Relaxed crystal structures

EuSO4 (P-3m1), relaxed in r2SCAN:
{"group": "P-3m1", "cell": {"a": 5.474, "c": 6.932}, "sites": [["Eu", "2d", "1/3", "2/3", 0.8311], ["S", "2d", "1/3", "2/3", 0.2753], ["O", "2d", "1/3", "2/3", 0.4851], ["O", "6i", 0.1876, 0.8124, 0.1941]]}
